Relaxed structures from a DFT study of these cases:
- a Si dangling bond (backed by two Si and one O) with As in place of the Si near the interface of HfO2/SiO2 on Si(001)
- a Si dangling bond (backed by two Si and one O) near the interface of HfO2/SiO2 on Si(001)

They can include metastable forms and reference structures, such as a clean host or a free molecule. Learned potentials proposed many of the starting structures, and made any amorphous part.

A periodic cell (AsH3Hf33O130Si121, charge -2), relaxed in r2SCAN:
288
Lattice="10.8885 0 0 0 10.8885 0 1.0762 -0.3654 37.9438" pbc="T T T"
O 2.905 2.767 0.121
O 8.373 8.148 0.169
Si 9.515 9.308 0.242
Si 4.086 3.893 0.274
Si 1.645 1.773 0.425
Si 2.061 7.093 0.363
Si 4.161 9.428 0.422
Si 7.255 7.012 0.495
Si 7.564 1.839 0.563
Si 9.242 3.624 0.604
Si 0.304 8.203 1.534
Si 2.89 0.097 1.623
Si 8.55 0.066 1.709
Si 5.735 2.832 1.653
Si 3.094 5.512 1.71
Si 8.374 5.434 1.8
Si 5.698 8.244 1.75
Si 0.165 2.819 1.861
Si 4.338 1.43 2.987
Si 9.853 6.852 3.001
Si 1.593 9.579 3.009
Si 1.633 4.214 3.078
Si 4.407 6.851 3.135
Si 7.103 9.626 3.056
Si 9.848 1.344 3.201
Si 6.994 4.154 3.168
Si 5.705 0.086 4.402
Si 3.002 2.797 4.394
Si 0.297 5.561 4.449
Si 2.984 8.242 4.402
Si 8.477 8.225 4.386
Si 0.328 0.006 4.509
Si 8.423 2.764 4.461
Si 5.718 5.523 4.549
Si 1.681 1.431 5.812
Si 7.056 1.422 5.813
Si 4.327 4.139 5.828
Si 9.822 4.162 5.787
Si 1.648 6.909 5.82
Si 7.133 6.894 5.828
Si 4.359 9.599 5.785
Si 9.809 9.558 5.821
Si 3.032 0.079 7.191
Si 8.444 0.06 7.15
Si 0.301 2.806 7.156
Si 5.715 2.795 7.176
Si 2.997 5.534 7.176
Si 8.486 5.518 7.185
Si 0.286 8.233 7.205
Si 5.74 8.254 7.17
Si 9.804 1.445 8.499
Si 1.653 4.178 8.542
Si 7.098 4.153 8.521
Si 4.386 6.871 8.542
Si 7.11 9.604 8.546
Si 4.389 1.443 8.567
Si 9.83 6.876 8.58
Si 1.65 9.609 8.553
Si 5.779 0.092 9.911
Si 11.149 0.104 9.877
Si 8.434 2.777 9.891
Si 3.057 2.858 9.905
Si 0.296 5.509 9.932
Si 5.779 5.519 9.903
Si 3.016 8.229 9.904
Si 8.463 8.255 9.932
Si 1.636 1.502 11.178
Si 4.431 9.593 11.226
Si 7.114 1.431 11.338
Si 4.463 4.177 11.317
Si 9.765 4.151 11.252
Si 1.658 6.875 11.294
Si 7.123 6.871 11.303
Si 9.799 9.658 11.295
Si 3.048 0.147 12.44
Si 11.13 2.79 12.574
Si 3.05 5.534 12.646
Si 11.146 8.242 12.612
Si 5.812 2.806 12.742
Si 8.475 5.509 12.692
Si 5.765 8.236 12.655
Si 8.42 0.058 12.755
Si 1.748 9.636 13.756
Si 1.569 4.226 13.855
Si 4.357 1.383 13.961
Si 9.856 1.42 14.049
Si 9.916 6.844 14.031
Si 4.335 6.956 14.05
Si 7.191 4.154 14.178
Si 7.077 9.542 14.171
Si 2.664 2.571 15.086
As 0.898 6.035 15.141
Si 0.641 0.202 15.18
Si 3.349 8.789 15.229
Si 5.919 5.812 15.341
Si 5.154 10.448 15.267
Si 8.81 2.921 15.524
Si 8.31 7.886 15.468
O 1.659 1.394 15.641
O 7.101 6.838 15.815
O 9.846 3.763 16.439
O 7.907 1.977 16.544
O 3.136 3.31 16.454
O 11.256 10.235 16.563
H 5.442 -0.014 16.666
O 5.114 5.468 16.726
O 2.58 8.683 16.712
O 8.929 8.223 16.963
Si 1.317 9.319 17.527
O 6.059 3.295 17.792
O 9.861 5.894 17.81
Si 2.473 3.393 17.936
Si 7.495 2.564 18
O 0.935 3.847 17.959
Si 10.169 4.282 18.082
Si 5.142 4.588 18.069
Si 9.794 7.459 18.119
O 11.26 8.174 18.186
O 2.673 1.924 18.608
O 8.726 3.437 18.597
O 3.632 4.343 18.64
O 1.954 10.232 18.716
O 7.102 1.373 19.007
O 5.976 5.383 19.23
Si 2.043 0.756 19.498
O 9.046 7.67 19.595
O 10.46 4.569 19.828
O 11.419 1.248 19.855
O 6.626 9.926 20.018
Si 7.445 0.436 20.242
O 9.067 0.257 20.302
Si 6.299 5.119 20.774
O 2.884 0.567 20.875
Si 10.316 1.012 20.974
Si 9.201 7.922 21.176
O 7.745 4.627 21.291
O 5.202 4.081 21.403
Hf 5.931 8.71 21.357
Hf 9.765 4.444 21.534
O 6.193 6.601 21.45
O 10.292 8.963 21.572
O 7.08 1.064 21.683
O 3.187 5.732 21.653
O 9.95 2.39 21.831
O 4.036 8.226 21.877
O 7.82 8.401 22.001
O 9.407 6.526 22.059
O 2.782 3.116 22.16
Si 3.824 4.335 22.169
O 1.453 7.655 22.159
O 10.945 0.268 22.285
Si 2.925 7.157 22.355
O 5.303 10.247 22.587
Hf 3.107 0.996 22.766
O 11.236 4.736 23.037
Hf 11.504 9.236 23.103
Hf 7.553 6.47 23.179
O 2.511 9.933 23.292
Hf 6.514 0.791 23.547
O 4.859 1.937 23.574
O 1.533 1.768 23.701
O 3.782 4.573 23.829
O 6.385 4.932 23.809
Hf 10.363 1.546 23.869
O 5.822 7.553 23.938
O 8.339 1.937 24.002
O 8.794 4.813 23.979
O 3.27 7.18 24.033
Hf 1.78 3.791 24.112
Hf 4.374 9.141 24.105
Hf 10.364 6.004 24.608
O 11.372 7.835 24.641
O 8.62 7.376 24.684
O 10.573 10.617 24.7
Hf 4.991 5.906 24.949
O 6.166 10.083 24.893
Hf 7.464 3.575 24.977
O 3.678 0.307 25.052
O 10.947 3.041 25.221
O 1.309 5.464 25.37
O 6.52 1.623 25.553
Hf 4.489 2.188 25.698
O 2.657 2.989 25.867
O 5.537 3.989 25.944
Hf 2.074 7.288 25.964
O 3.652 8.733 26.013
O 6.621 6.272 26.306
O 3.686 5.994 26.473
O 9.754 6.004 26.526
O 8.561 9.742 26.471
Hf 8.258 7.545 26.678
Hf 10.477 10.409 26.744
Hf 6.786 10.627 26.736
O 1.413 0.757 26.841
O 1.232 9.111 26.84
O 7.942 3.738 26.887
Hf 2.981 10.452 26.874
O 9.884 1.437 27.034
Hf 0.894 2.699 27.108
O 4.625 0.893 27.352
O 6.445 8.813 27.545
Hf 6.457 4.898 27.858
O 1.855 6.865 28.029
O 9.932 7.936 27.963
O 7.223 1.117 28.186
O 10.349 3.911 28.161
O 2.195 3.779 28.292
Hf 8.831 2.494 28.352
O 4.853 3.666 28.472
Hf 3.326 5.466 28.457
O 7.993 6.15 28.495
Hf 9.927 5.866 28.674
O 5.172 6.388 28.823
O 2.736 9.688 28.841
Hf 11.671 8.509 28.939
O 10.574 10.323 28.852
Hf 5.552 1.863 29.188
O 0.894 1.862 29.347
O 7.257 3.464 29.39
Hf 5.735 8.319 29.367
O 5.36 10.476 29.652
O 3.687 1.493 29.901
O 11.006 6.947 30.084
Hf 2.328 2.972 30.176
O 9.24 1.871 30.25
O 2.852 5.12 30.357
O 7.35 8.207 30.36
Hf 3.549 10.345 30.5
Hf 10.863 0.486 30.557
O 9.513 4.642 30.729
O 4.374 8.463 30.875
O 0.908 9.359 30.856
O 5.828 2.488 31.229
Hf 7.901 3.244 31.368
O 1.909 0.848 31.609
O 1.04 3.679 31.647
Si 10.558 4.495 31.941
Si 7.69 8.415 31.925
O 3.494 3.395 32.049
O 7.062 4.929 32.078
Hf 11.145 7.867 32.109
O 2.378 7.211 32.243
O 9.153 7.858 32.188
O 9.861 0.093 32.265
O 7.443 9.961 32.312
Hf 2.491 5.184 32.444
Si 4.812 2.6 32.505
O 7.799 1.718 32.62
O 11.219 5.814 32.59
O 3.194 9.84 32.69
O 6.489 7.596 32.752
Si 8.393 0.257 32.917
O 4.23 1.128 32.891
O 4.719 5.948 32.943
Hf 4.043 7.954 32.936
Si 2.722 0.476 32.989
O 9.762 3.597 33.069
Si 6.37 5.943 33.094
O 5.434 3.315 33.834
O 11.193 8.716 33.903
O 1.923 0.782 34.326
O 2.428 5.221 34.411
O 8.257 0.084 34.544
O 7.188 5.851 34.508
Si 9.988 3.454 34.727
O 3.406 7.641 34.798
O 11.512 2.892 35.071
O 9.26 7.485 35.228
O 8.79 2.528 35.252
O 3.49 2.557 35.323
O 9.64 4.93 35.277
Si 10.759 8.156 35.347
Si 5.118 2.812 35.372
Si 2.442 6.475 35.434
O 6.204 1.584 35.523
Si 1.963 1.966 35.45
Si 8.489 6.079 35.474
Si 7.818 1.259 35.565
O 11.82 6.994 35.722
O 5.462 3.833 36.597
O 10.829 9.252 36.575
O 1.891 1.292 36.921
O 2.895 5.935 36.898
O 7.887 6.028 36.981
O 8.181 0.814 37.064
H 10.8 3.682 37.216
H 5.887 9.638 37.156
O 4.164 7.925 37.864

A periodic cell (AsH3Hf33O130Si121, charge -1, net moment 1 μB), relaxed in r2SCAN:
288
Lattice="10.8885 0 0 0 10.8885 0 1.0762 -0.3654 37.9438" pbc="T T T"
O 2.897 2.76 0.14
O 8.363 8.142 0.189
Si 9.507 9.299 0.244
Si 4.078 3.886 0.273
Si 1.634 1.765 0.421
Si 2.053 7.083 0.359
Si 4.153 9.421 0.421
Si 7.245 7.002 0.493
Si 7.558 1.832 0.557
Si 9.233 3.617 0.602
Si 0.296 8.189 1.535
Si 2.879 0.088 1.621
Si 8.54 0.058 1.707
Si 5.727 2.822 1.651
Si 3.082 5.503 1.711
Si 5.687 8.234 1.749
Si 8.363 5.424 1.8
Si 0.153 2.808 1.86
Si 4.329 1.42 2.984
Si 9.843 6.839 3.002
Si 1.583 9.568 3.007
Si 1.619 4.204 3.077
Si 4.395 6.842 3.134
Si 7.092 9.616 3.052
Si 9.836 1.335 3.2
Si 6.983 4.142 3.167
Si 5.694 0.075 4.399
Si 2.991 2.787 4.389
Si 2.973 8.233 4.401
Si 8.466 8.215 4.381
Si 0.317 -0.005 4.505
Si 8.41 2.751 4.459
Si 0.281 5.544 4.454
Si 5.706 5.513 4.545
Si 1.671 1.42 5.806
Si 7.044 1.41 5.811
Si 4.315 4.129 5.822
Si 9.803 4.144 5.793
Si 1.635 6.898 5.815
Si 7.121 6.885 5.821
Si 9.798 9.547 5.816
Si 4.349 9.59 5.783
Si 8.433 0.047 7.146
Si 3.021 0.072 7.185
Si 0.289 2.785 7.158
Si 5.701 2.784 7.17
Si 2.985 5.523 7.169
Si 8.465 5.507 7.186
Si 0.273 8.222 7.198
Si 5.732 8.243 7.165
Si 9.79 1.422 8.506
Si 7.075 4.139 8.527
Si 1.641 4.165 8.534
Si 4.375 6.86 8.534
Si 1.638 9.598 8.543
Si 7.099 9.596 8.543
Si 4.38 1.433 8.563
Si 9.815 6.866 8.574
Si 5.771 0.086 9.908
Si 11.138 0.072 9.885
Si 3.039 2.844 9.899
Si 8.42 2.764 9.887
Si 0.281 5.496 9.922
Si 5.75 5.507 9.912
Si 3.019 8.233 9.889
Si 8.447 8.239 9.931
Si 1.626 1.48 11.17
Si 9.751 4.14 11.241
Si 4.424 9.592 11.223
Si 7.106 1.424 11.338
Si 4.434 4.155 11.328
Si 1.656 6.871 11.258
Si 7.099 6.862 11.301
Si 9.78 9.627 11.311
Si 3.049 0.145 12.441
Si 11.105 2.763 12.55
Si 3.048 5.553 12.633
Si 11.17 8.236 12.605
Si 8.452 5.491 12.678
Si 5.754 8.24 12.658
Si 8.413 0.054 12.765
Si 5.807 2.8 12.753
Si 1.571 4.176 13.818
Si 1.751 9.644 13.765
Si 4.36 1.373 13.968
Si 9.877 6.842 14.013
Si 9.849 1.419 14.056
Si 4.335 6.961 14.063
Si 7.181 4.153 14.187
Si 7.07 9.54 14.176
Si 2.682 2.567 15.097
Si 0.634 0.204 15.187
As 0.767 5.877 15.227
Si 3.349 8.799 15.248
Si 5.157 10.445 15.284
Si 5.914 5.81 15.356
Si 8.818 2.939 15.526
Si 8.304 7.901 15.482
O 1.659 1.4 15.623
O 7.105 6.84 15.799
O 3.127 3.333 16.449
O 9.863 3.813 16.407
O 7.928 1.988 16.542
O 11.257 10.244 16.569
H 5.435 -0.023 16.686
O 5.111 5.485 16.738
O 2.557 8.667 16.709
O 8.931 8.238 16.962
Si 1.315 9.332 17.543
O 6.071 3.313 17.766
O 9.885 5.921 17.784
Si 2.477 3.404 17.945
O 0.942 3.879 17.937
Si 7.502 2.575 17.999
Si 10.176 4.309 18.107
Si 5.154 4.599 18.085
Si 9.787 7.481 18.137
O 11.253 8.192 18.195
O 2.663 1.931 18.596
O 8.739 3.458 18.562
O 3.641 4.346 18.641
O 1.974 10.245 18.708
O 7.107 1.393 19.007
O 5.987 5.389 19.237
Si 2.05 0.766 19.51
O 9.026 7.68 19.592
O 10.461 4.588 19.82
O 11.422 1.247 19.854
O 6.626 9.939 20.013
Si 7.446 0.448 20.246
O 9.069 0.272 20.291
Si 6.328 5.118 20.784
O 2.897 0.578 20.874
Si 10.317 1.018 20.979
O 7.767 4.569 21.243
Si 9.197 7.938 21.179
O 5.215 4.094 21.406
O 6.257 6.608 21.447
Hf 5.944 8.723 21.366
Hf 9.77 4.454 21.545
O 10.32 8.955 21.542
O 3.198 5.735 21.648
O 7.084 1.075 21.683
O 9.966 2.402 21.827
O 4.054 8.221 21.856
O 9.381 6.531 22.04
O 7.837 8.446 22.018
O 2.797 3.12 22.159
Si 3.836 4.342 22.173
O 1.468 7.659 22.153
O 10.933 0.264 22.287
Si 2.94 7.162 22.351
O 5.306 10.259 22.588
Hf 3.12 1.004 22.776
O 11.242 4.75 23.039
Hf 11.513 9.234 23.097
Hf 7.565 6.509 23.217
O 2.518 9.936 23.282
Hf 6.523 0.8 23.553
O 4.869 1.947 23.579
O 1.537 1.773 23.693
O 3.789 4.583 23.83
O 6.398 4.953 23.799
Hf 10.369 1.547 23.877
O 5.834 7.573 23.937
O 8.347 1.95 23.996
O 8.803 4.835 23.976
O 3.286 7.191 24.028
Hf 1.787 3.797 24.112
Hf 4.38 9.157 24.112
Hf 10.377 6.007 24.631
O 11.389 7.834 24.636
O 8.647 7.402 24.701
O 10.584 10.619 24.701
Hf 4.999 5.914 24.948
O 6.172 10.094 24.896
O 3.681 0.313 25.044
Hf 7.47 3.587 24.974
O 10.955 3.051 25.218
O 1.325 5.466 25.377
O 6.532 1.631 25.554
Hf 4.499 2.195 25.704
O 2.665 2.992 25.862
O 5.545 3.998 25.93
Hf 2.087 7.295 25.968
O 3.662 8.741 26.016
O 6.637 6.276 26.297
O 3.699 6.002 26.473
O 9.765 6.005 26.54
O 8.568 9.754 26.478
Hf 6.79 -0.257 26.744
Hf 8.266 7.56 26.698
Hf 10.484 10.418 26.747
O 1.42 0.765 26.839
O 1.237 9.114 26.84
O 7.95 3.744 26.883
Hf 2.985 10.459 26.878
O 9.891 1.446 27.029
Hf 0.9 2.706 27.11
O 4.635 0.892 27.348
O 6.461 8.81 27.546
Hf 6.466 4.904 27.856
O 1.866 6.872 28.03
O 9.936 7.94 27.974
O 7.23 1.122 28.187
O 10.355 3.914 28.166
O 2.204 3.781 28.29
Hf 8.838 2.499 28.352
O 4.863 3.664 28.456
Hf 3.333 5.468 28.457
O 7.997 6.157 28.498
Hf 9.931 5.866 28.686
O 5.18 6.387 28.821
O 2.739 9.695 28.841
Hf 11.678 8.513 28.941
O 10.582 10.328 28.851
Hf 5.56 1.87 29.188
O 0.898 1.865 29.345
O 7.263 3.47 29.388
Hf 5.742 8.319 29.369
O 5.367 10.474 29.645
O 3.695 1.497 29.899
O 11.016 6.949 30.088
Hf 2.333 2.973 30.177
O 9.245 1.876 30.251
O 2.862 5.12 30.356
O 7.355 8.205 30.363
Hf 3.558 10.347 30.498
Hf 10.868 0.49 30.558
O 9.517 4.649 30.731
O 4.38 8.464 30.876
O 0.911 9.362 30.858
O 5.832 2.493 31.229
Hf 7.904 3.247 31.368
O 1.915 0.853 31.607
O 1.043 3.685 31.645
Si 10.562 4.5 31.943
Si 7.693 8.416 31.928
O 3.496 3.396 32.051
O 7.066 4.93 32.08
Hf 11.148 7.87 32.109
O 2.381 7.214 32.244
O 9.157 7.861 32.194
O 9.865 0.096 32.265
O 7.445 9.963 32.309
Hf 2.496 5.188 32.441
Si 4.815 2.603 32.503
O 7.802 1.721 32.623
O 11.222 5.818 32.594
O 3.198 9.842 32.689
O 6.492 7.598 32.756
Si 8.396 0.258 32.914
O 4.235 1.131 32.894
O 4.72 5.949 32.943
Hf 4.046 7.956 32.936
Si 2.727 0.479 32.987
O 9.766 3.598 33.07
Si 6.371 5.945 33.094
O 5.434 3.318 33.837
O 11.196 8.715 33.91
O 1.925 0.783 34.324
O 2.428 5.217 34.411
O 8.259 0.082 34.542
O 7.186 5.85 34.51
Si 9.989 3.453 34.725
O 3.408 7.638 34.801
O 11.512 2.892 35.078
O 9.26 7.482 35.239
O 8.793 2.527 35.258
O 3.49 2.554 35.334
O 9.64 4.927 35.282
Si 10.76 8.15 35.348
Si 1.962 1.965 35.447
Si 5.118 2.811 35.369
Si 2.443 6.471 35.43
O 6.205 1.585 35.526
Si 8.489 6.075 35.472
Si 7.819 1.258 35.559
O 11.823 6.992 35.732
O 5.456 3.826 36.605
O 10.825 9.244 36.584
O 1.885 1.288 36.921
O 2.894 5.925 36.898
O 7.884 6.02 36.982
O 8.176 0.808 37.063
H 10.8 3.683 37.221
H 5.882 9.632 37.158
O 4.154 7.919 37.873

A periodic cell (AsH3Hf33O130Si121), relaxed in r2SCAN:
288
Lattice="10.8885 0 0 0 10.8885 0 1.0762 -0.3654 37.9438" pbc="T T T"
O 2.858 2.736 0.131
O 8.32 8.119 0.184
Si 9.466 9.273 0.248
Si 4.038 3.86 0.273
Si 1.595 1.74 0.405
Si 2.008 7.052 0.36
Si 4.106 9.393 0.403
Si 7.203 6.976 0.481
Si 7.515 1.803 0.553
Si 9.186 3.584 0.589
Si 0.246 8.151 1.528
Si 2.829 0.057 1.6
Si 5.679 2.784 1.639
Si 8.489 0.025 1.7
Si 3.033 5.468 1.707
Si 5.636 8.201 1.729
Si 0.104 2.771 1.841
Si 8.311 5.389 1.782
Si 4.274 1.382 2.963
Si 9.787 6.799 2.984
Si 1.532 9.535 2.986
Si 7.037 9.579 3.033
Si 6.93 4.108 3.146
Si 1.563 4.165 3.058
Si 4.345 6.81 3.116
Si 9.786 1.3 3.182
Si 5.631 0.031 4.373
Si 2.93 2.743 4.364
Si 8.351 2.711 4.43
Si 0.216 5.495 4.431
Si 2.914 8.194 4.376
Si 8.406 8.171 4.356
Si 5.648 5.471 4.522
Si 0.259 10.841 4.481
Si 1.608 1.377 5.778
Si 6.982 1.368 5.773
Si 4.252 4.086 5.79
Si 9.734 4.096 5.768
Si 7.06 6.841 5.794
Si 1.569 6.852 5.774
Si 4.287 9.547 5.755
Si 9.736 9.502 5.784
Si 8.363 -0.001 7.105
Si 0.215 2.731 7.125
Si 5.635 2.735 7.129
Si 2.911 5.476 7.126
Si 5.664 8.194 7.13
Si 2.952 0.023 7.152
Si 8.392 5.454 7.157
Si 0.206 8.166 7.157
Si 4.314 1.384 8.519
Si 9.717 1.361 8.47
Si 1.563 4.119 8.486
Si 6.994 4.087 8.492
Si 4.295 6.813 8.487
Si 9.744 6.813 8.531
Si 1.57 9.536 8.496
Si 7.029 9.55 8.499
Si 11.057 -0.015 9.835
Si 8.342 2.705 9.84
Si 2.955 2.789 9.835
Si 5.693 0.028 9.865
Si 5.645 5.45 9.864
Si 11.098 5.447 9.879
Si 2.952 8.185 9.851
Si 8.368 8.181 9.877
Si 1.563 1.391 11.082
Si 9.677 4.083 11.179
Si 1.586 6.825 11.213
Si 6.99 6.821 11.224
Si 4.352 9.54 11.196
Si 7.026 1.361 11.285
Si 4.312 4.106 11.28
Si 9.704 9.538 11.274
Si 2.965 0.088 12.406
Si 11.042 2.664 12.433
Si 8.336 5.446 12.567
Si 2.956 5.521 12.613
Si 5.678 8.185 12.632
Si 11.114 8.17 12.584
Si 8.329 -0.032 12.701
Si 5.679 2.73 12.662
Si 1.489 4.062 13.712
Si 1.669 9.609 13.755
Si 4.275 1.319 13.935
Si 9.783 1.333 13.938
Si 9.748 6.77 13.917
Si 7.019 4.117 14.036
Si 4.254 6.922 14.054
Si 7.01 9.477 14.155
Si 2.611 2.535 15.063
Si 0.558 0.189 15.172
Si 8.757 2.998 15.2
Si 3.283 8.778 15.231
Si 5.101 10.405 15.246
As 11.119 5.348 15.272
Si 5.854 5.765 15.313
Si 8.261 7.828 15.455
O 1.568 1.398 15.611
O 9.849 4.099 15.74
O 7.065 6.765 15.764
O 3.045 3.352 16.4
O 8.189 2.201 16.516
H 5.376 -0.051 16.647
O 11.202 10.254 16.574
O 5.112 5.415 16.722
O 2.493 8.657 16.696
O 8.929 8.09 16.942
Si 1.287 9.367 17.546
O 6.482 3.563 17.891
Si 7.864 2.725 18.012
Si 2.591 3.391 17.954
O 10.034 5.918 18.005
O 1.069 3.983 18.087
Si 5.316 4.656 18.125
Si 9.793 7.508 18.199
O 11.229 8.252 18.237
O 9.224 3.471 18.529
O 2.683 1.901 18.553
O 3.83 4.212 18.636
Si 10.502 4.497 18.654
O 1.968 10.267 18.706
O 7.44 1.509 18.965
O 5.944 5.585 19.296
Si 2.074 0.775 19.524
O 9.003 7.755 19.625
O 0.574 1.3 19.891
O 6.67 10.082 19.984
O 10.732 4.755 20.224
Si 7.535 0.557 20.254
O 9.134 0.275 20.431
Si 6.386 5.201 20.809
O 2.941 0.605 20.872
Si 10.394 1.051 21.052
O 7.83 4.546 21.084
Si 9.198 8.006 21.221
Hf 5.999 8.814 21.316
O 5.284 4.168 21.44
O 6.381 6.675 21.51
O 7.083 1.221 21.648
O 10.368 8.968 21.582
O 3.254 5.773 21.663
Hf 9.719 4.48 21.828
O 10.032 2.432 21.899
O 4.146 8.247 21.881
O 9.323 6.596 22.076
O 7.859 8.585 22.053
O 2.849 3.159 22.17
Si 3.888 4.38 22.194
O 1.548 7.709 22.151
O 11.046 0.295 22.333
Si 3.013 7.2 22.37
O 5.391 10.294 22.576
Hf 3.149 1.05 22.787
O 11.291 4.829 23.147
Hf 0.692 9.248 23.122
Hf 7.583 6.651 23.331
O 2.583 9.971 23.285
Hf 6.579 0.864 23.535
O 4.903 1.974 23.583
O 1.59 1.827 23.734
O 6.47 5.024 23.819
O 3.839 4.616 23.852
Hf 10.435 1.554 23.954
O 8.408 1.998 24.006
O 8.859 4.881 23.951
O 3.345 7.223 24.045
O 5.88 7.632 24.036
Hf 4.437 9.21 24.125
Hf 1.845 3.842 24.173
Hf 10.429 6.047 24.733
O 11.461 7.843 24.659
O 10.633 10.616 24.731
O 8.729 7.467 24.787
O 6.221 10.161 24.89
Hf 7.503 3.622 25.011
Hf 5.04 5.94 24.983
O 3.716 0.35 25.056
O 10.998 3.086 25.257
O 6.58 1.685 25.546
O 1.378 5.494 25.467
Hf 4.541 2.213 25.72
O 2.716 3.024 25.899
O 5.587 4.026 25.929
Hf 2.155 7.331 26.008
O 3.715 8.786 26.028
O 6.698 6.287 26.323
O 3.759 6.037 26.506
O 8.602 9.782 26.521
O 9.787 6.007 26.608
Hf 6.818 -0.232 26.755
O 1.454 0.788 26.847
Hf 8.297 7.599 26.782
Hf 10.521 10.434 26.786
O 7.994 3.77 26.905
O 1.279 9.133 26.866
Hf 3.019 10.487 26.902
O 9.922 1.466 27.032
Hf 0.936 2.728 27.155
O 4.689 0.903 27.351
O 6.492 8.83 27.555
Hf 6.507 4.928 27.89
O 9.971 7.956 28.018
O 1.942 6.916 28.068
O 7.264 1.145 28.19
O 10.387 3.926 28.201
O 2.238 3.803 28.317
Hf 8.874 2.507 28.376
O 4.902 3.68 28.452
Hf 3.376 5.483 28.49
O 8.02 6.184 28.547
Hf 9.953 5.867 28.749
O 5.221 6.401 28.846
O 2.77 9.732 28.863
O 10.618 10.346 28.87
Hf 0.832 8.524 28.974
Hf 5.594 1.89 29.202
O 0.921 1.879 29.345
O 7.296 3.482 29.402
Hf 5.761 8.341 29.386
O 5.405 10.498 29.659
O 3.724 1.519 29.894
O 11.066 6.949 30.111
Hf 2.352 2.982 30.198
O 9.275 1.892 30.271
O 2.901 5.125 30.377
O 7.376 8.215 30.366
Hf 3.601 10.375 30.518
Hf 10.896 0.501 30.581
O 9.534 4.676 30.738
O 4.4 8.483 30.887
O 0.919 9.373 30.882
O 5.848 2.512 31.236
Hf 7.924 3.255 31.392
O 1.939 0.87 31.602
O 1.051 3.7 31.652
Si 7.707 8.415 31.934
Si 10.573 4.515 31.956
O 3.499 3.392 32.067
O 7.067 4.938 32.072
Hf 11.16 7.879 32.134
O 9.168 7.854 32.196
O 9.877 0.102 32.272
O 2.39 7.223 32.254
O 7.457 9.963 32.307
Si 4.827 2.608 32.509
Hf 2.51 5.196 32.456
O 7.805 1.718 32.625
O 11.231 5.826 32.62
O 3.203 9.847 32.696
O 6.497 7.6 32.753
Si 8.404 0.256 32.916
O 4.253 1.125 32.881
O 4.719 5.954 32.94
Si 2.739 0.485 32.99
Hf 4.051 7.964 32.954
O 9.755 3.603 33.061
Si 6.369 5.947 33.088
O 5.436 3.322 33.843
O 11.19 8.729 33.925
O 1.917 0.786 34.311
O 2.432 5.208 34.418
O 8.257 0.074 34.54
O 7.179 5.843 34.502
Si 9.975 3.448 34.722
O 3.409 7.627 34.812
O 11.501 2.892 35.063
O 9.25 7.474 35.235
O 3.48 2.546 35.324
O 8.78 2.52 35.251
O 9.631 4.922 35.277
Si 1.948 1.965 35.436
Si 5.107 2.803 35.37
Si 2.435 6.462 35.435
Si 10.747 8.146 35.355
O 6.192 1.575 35.517
Si 8.477 6.068 35.466
Si 7.805 1.249 35.552
O 11.816 6.989 35.725
O 5.435 3.811 36.612
O 10.8 9.23 36.596
O 1.856 1.276 36.902
O 2.864 5.894 36.899
O 7.856 6.001 36.967
O 8.153 0.787 37.051
H 5.832 9.6 37.137
H 10.751 3.641 37.205
O 4.101 7.891 37.87
